Relaxed structures from a DFT study of interstitial H in amorphous In-Zn oxide (In:Zn = 2:1)

They can include metastable forms and reference structures, such as a clean host or a free molecule. Learned potentials proposed many of the starting structures, and made any amorphous part.

A periodic cell (HIn48O96Zn24, charge -1), relaxed in r2SCAN:
169
Lattice="13.0218 0 0 0 13.0218 0 0 0 13.0218" pbc="T T T"
O 3.663 4.812 0.182
O 2.693 1.042 0.332
In 13.004 7.535 0.297
O 2.182 7.606 0.439
O 10.885 8.004 0.543
O 5.053 2.047 0.615
O 2.547 10.889 0.587
Zn 12.783 4.62 0.778
Zn 9.85 6.309 0.843
Zn 3.28 9.174 0.916
O 0.365 12.825 0.897
In 6.931 2.755 0.988
In 5.79 5.899 1.01
Zn 7.218 8.722 0.962
O 6.403 12.301 1.045
In 3.174 3.009 1.087
O 0.991 3.199 1.054
O 10.818 4.337 1.106
O 5.224 9.359 1.281
In 8.422 11.765 1.334
O 10.163 0.072 1.391
O 11.623 10.4 1.427
O 7.703 6.879 1.467
In 2.421 12.532 1.816
O 0.318 6.235 1.936
O 8.537 9.762 2.043
In 2.408 6.586 2.348
In 12.035 12.173 2.332
In 10.554 8.881 2.448
O 6.159 4.268 2.47
O 4.512 6.632 2.613
O 7.392 1.705 2.771
O 10.368 6.553 2.81
O 2.877 4.152 2.879
O 2.728 8.823 2.875
Zn 9.383 0.854 3.127
In 5.936 12.754 3.107
O 3.78 0.074 3.237
In 10.47 4.297 3.17
O 1.032 11.626 3.232
In 4.861 8.787 3.292
O 8.095 12.266 3.377
In 8.393 6.83 3.606
O 12.364 8.694 3.648
In 1.113 3.333 3.836
In 4.606 4.798 3.813
In 12.599 6.624 3.926
O 5.76 10.669 3.866
O 10.291 2.393 3.988
O 8.603 4.805 4.019
O 6.832 8.132 3.985
In 1.193 9.729 4.005
O 11.154 12.955 3.962
In 7.285 3.224 4.191
O 12.298 4.586 4.187
In 7.894 10.172 4.183
O 1.692 6.499 4.299
O 9.553 8.729 4.324
Zn 12.278 1.534 4.42
Zn 2.486 12.961 4.755
O 5.394 3.373 5.25
H 0.232 12.419 5.189
O 5.899 12.916 5.296
O 0.586 0.285 5.363
O 4.337 8.757 5.424
O 4.774 6.087 5.454
In 11.248 8.88 5.649
O 8.998 11.31 5.632
Zn 10.866 11.93 5.598
O 8.031 2.02 5.748
Zn 7.825 -0.001 5.79
O 1.573 4.083 5.771
In 2.798 7.295 5.842
O 12.319 10.644 5.82
O 11.605 6.817 5.874
O 1.314 8.795 5.866
In 4.915 10.905 5.853
Zn 5.046 1.517 5.961
In 6.19 7.762 5.974
O 2.844 11.395 5.954
O 3.172 1.178 6.152
In 10.112 2.4 6.202
O 12.232 2.503 6.224
O 7.923 6.659 6.436
In 12.59 4.618 6.466
O 6.774 9.793 6.479
O 10.702 0.38 6.789
Zn 2.16 2.65 6.844
Zn 9.855 6.464 6.806
O 10.428 4.484 6.918
In 4.823 4.728 7.022
In 1.119 10.413 7.165
Zn 12.798 0.888 7.292
O 9.894 8.819 7.302
In 8.478 10.545 7.521
Zn 2.915 12.805 7.507
Zn 7.368 2.619 7.596
O 3.125 6.195 7.616
O 7.914 12.678 7.748
O 5.806 1.516 7.795
O 4.826 11.168 8.038
O 1.031 12.379 7.958
O 3.65 3.411 8.071
O 6.596 4.406 8.067
O 5.637 7.574 8.061
O 9.188 2.294 8.201
O 0.345 5.205 8.299
O 1.175 2.158 8.462
In 7.334 6.331 8.485
Zn 5.791 9.482 8.546
O 2.426 9.364 8.628
In 9.784 0.235 8.709
In 9.751 4.166 8.93
O 9.44 6.263 8.897
O 12.69 10.219 8.855
In 6.133 12.678 8.885
In 2.26 4.646 9.063
In 3.635 7.546 9.116
In 10.911 9.165 9.06
O 9.843 11.061 9.108
O 11.786 0.786 9.207
O 3.653 0.084 9.295
Zn 4.833 2.247 9.253
O 7.102 10.644 9.325
O 12.149 7.667 9.828
In 13.01 12.178 9.799
Zn 2.386 1.451 9.877
In 3.57 10.961 9.942
In 12.727 2.491 10.046
In 0.851 8.93 10.104
O 3.959 5.45 10.245
O 4.637 9.042 10.218
O 11.297 4.05 10.296
In 12.735 5.709 10.256
O 1.904 7.138 10.427
O 6.197 1.033 10.536
O 8.48 3.65 10.542
O 7.301 6.896 10.52
O 9.065 0.284 10.7
O 1.094 3.999 10.686
O 1.609 10.972 10.706
Zn 9.371 7.092 10.755
In 8.426 10.695 10.848
O 3.845 2.441 10.913
O 9.789 8.971 10.891
O 0.911 0.847 10.963
Zn 7.889 1.829 11.016
Zn 6.053 8.21 11.336
Zn 7.59 5.162 11.412
Zn 4.661 4.092 11.572
O 11.922 11.739 11.644
O 4.653 11.758 11.608
In 3.135 6.44 11.989
In 4.611 0.751 12.061
O 11.611 2.002 12.134
O 9.403 5.7 12.111
O 0.024 9.239 12.142
In 10.132 3.641 12.194
O 7.057 9.649 12.227
In 10.428 0.235 12.293
O 12.629 5.826 12.304
In 10.977 9.86 12.46
O 6.351 4.372 12.599
O 5.022 7.154 12.557
In 0.778 11.166 12.61
O 9.384 11.288 12.559
In 0.6 1.594 12.874
O 8.612 2.242 12.872
Zn 5.591 10.838 13.008

A periodic cell (HIn48O96Zn24, charge -1), relaxed in HSE06:
169
Lattice="13.0218 0 0 0 13.0218 0 0 0 13.0218" pbc="T T T"
O 3.636 4.82 0.182
In 0.031 7.556 0.292
O 2.681 1.035 0.355
O 2.186 7.614 0.454
O 10.958 8.013 0.539
O 5.028 2.059 0.576
O 2.53 10.889 0.6
Zn 12.83 4.641 0.778
Zn 10.09 6.251 0.783
Zn 3.286 9.184 0.932
O 0.356 12.81 0.885
In 6.875 2.783 1.013
O 1.02 3.209 0.991
In 5.693 5.893 0.986
Zn 7.172 8.735 0.953
In 3.169 3.008 1.087
O 10.871 4.319 1.117
O 6.436 12.279 1.06
O 5.21 9.388 1.312
In 8.448 11.746 1.303
O 10.168 0.06 1.351
O 7.534 6.889 1.433
O 11.567 10.405 1.437
In 2.418 12.525 1.823
O 0.329 6.263 1.957
O 8.536 9.744 2.007
In 12.038 12.159 2.319
In 2.4 6.647 2.376
In 10.56 8.854 2.442
O 6.128 4.28 2.467
O 4.48 6.626 2.63
O 7.3 1.694 2.785
O 10.295 6.563 2.755
O 2.896 4.075 2.908
O 2.743 8.834 2.898
Zn 9.402 0.844 3.102
In 5.972 12.749 3.108
O 3.797 0.017 3.229
In 10.466 4.302 3.182
O 1.013 11.601 3.207
In 4.889 8.791 3.311
O 8.139 12.261 3.333
In 8.302 6.787 3.432
O 12.377 8.669 3.636
In 1.109 3.318 3.843
In 4.594 4.79 3.822
O 5.82 10.658 3.897
O 11.174 12.96 3.94
O 10.235 2.405 3.98
O 8.572 4.805 3.969
In 12.64 6.629 3.977
O 6.855 8.124 4.015
In 1.179 9.724 3.991
In 7.938 10.182 4.135
In 7.283 3.212 4.192
O 12.272 4.616 4.201
O 1.718 6.503 4.324
O 9.572 8.779 4.295
Zn 12.313 1.516 4.407
Zn 2.524 12.953 4.77
H 0.254 12.397 5.184
O 5.409 3.384 5.257
O 5.909 12.913 5.29
O 0.61 0.255 5.362
O 4.377 8.752 5.424
O 4.777 6.081 5.456
In 11.206 8.886 5.643
O 8.962 11.313 5.636
Zn 10.85 11.935 5.582
Zn 7.815 0.009 5.828
O 8.028 2.031 5.757
O 1.538 4.067 5.774
In 2.829 7.324 5.844
O 1.353 8.825 5.847
O 12.296 10.626 5.82
O 11.575 6.847 5.868
In 4.948 10.905 5.866
Zn 5.063 1.52 5.964
In 6.222 7.757 5.998
O 2.889 11.391 5.965
O 3.19 1.179 6.162
In 10.107 2.378 6.196
O 12.212 2.474 6.206
In 12.583 4.57 6.478
O 7.909 6.645 6.512
O 6.744 9.777 6.577
O 10.683 0.366 6.798
Zn 2.165 2.644 6.844
Zn 9.84 6.424 6.796
O 10.443 4.462 6.926
In 4.828 4.747 7.027
In 1.117 10.411 7.16
Zn 12.797 0.875 7.288
O 9.892 8.862 7.32
In 8.482 10.558 7.535
Zn 2.937 12.79 7.511
Zn 7.368 2.634 7.604
O 3.118 6.227 7.61
O 5.82 1.503 7.803
O 7.93 12.679 7.777
O 1.041 12.361 7.951
O 3.635 3.442 8.059
O 6.569 4.405 8.09
O 5.627 7.551 8.077
O 4.83 11.216 8.06
O 9.195 2.3 8.194
O 0.333 5.218 8.288
O 1.151 2.157 8.453
In 7.32 6.314 8.522
Zn 5.796 9.495 8.528
O 2.416 9.373 8.621
In 9.793 0.243 8.727
In 9.761 4.149 8.943
O 9.431 6.228 8.91
O 12.69 10.226 8.857
In 6.162 12.681 8.907
In 2.248 4.679 9.039
In 3.628 7.566 9.113
In 10.92 9.174 9.063
O 9.828 11.057 9.141
O 11.803 0.776 9.203
Zn 4.801 2.228 9.221
O 3.632 0.107 9.312
O 7.104 10.655 9.345
O 12.164 7.673 9.816
In 0.006 12.181 9.786
Zn 2.36 1.466 9.874
In 3.581 10.979 9.94
In 12.727 2.49 10.047
In 0.852 8.944 10.094
O 3.921 5.465 10.242
In 12.722 5.71 10.249
O 4.635 9.063 10.19
O 11.305 4.039 10.302
O 1.915 7.18 10.434
O 7.306 6.881 10.544
O 6.206 1.011 10.551
O 8.497 3.651 10.555
O 1.084 4.019 10.647
O 9.134 0.38 10.714
O 1.621 10.985 10.69
Zn 9.374 7.063 10.75
O 3.842 2.442 10.892
O 9.82 8.942 10.902
In 8.422 10.597 10.854
O 0.895 0.861 10.972
Zn 7.885 1.837 11.061
Zn 6.02 8.191 11.324
Zn 7.613 5.148 11.463
Zn 4.628 4.102 11.558
O 11.947 11.728 11.634
O 4.614 11.775 11.629
In 4.592 0.766 12.032
In 3.102 6.44 11.984
O 11.611 1.996 12.149
O 9.437 5.678 12.122
O 0.044 9.259 12.142
In 10.127 3.605 12.208
O 7.025 9.639 12.214
In 10.479 0.199 12.269
O 12.653 5.857 12.303
In 11.002 9.862 12.46
O 9.391 11.272 12.517
O 6.307 4.391 12.591
O 4.954 7.187 12.555
In 0.806 11.181 12.585
In 0.597 1.581 12.886
O 8.559 2.321 12.923
Zn 5.593 10.862 13.009
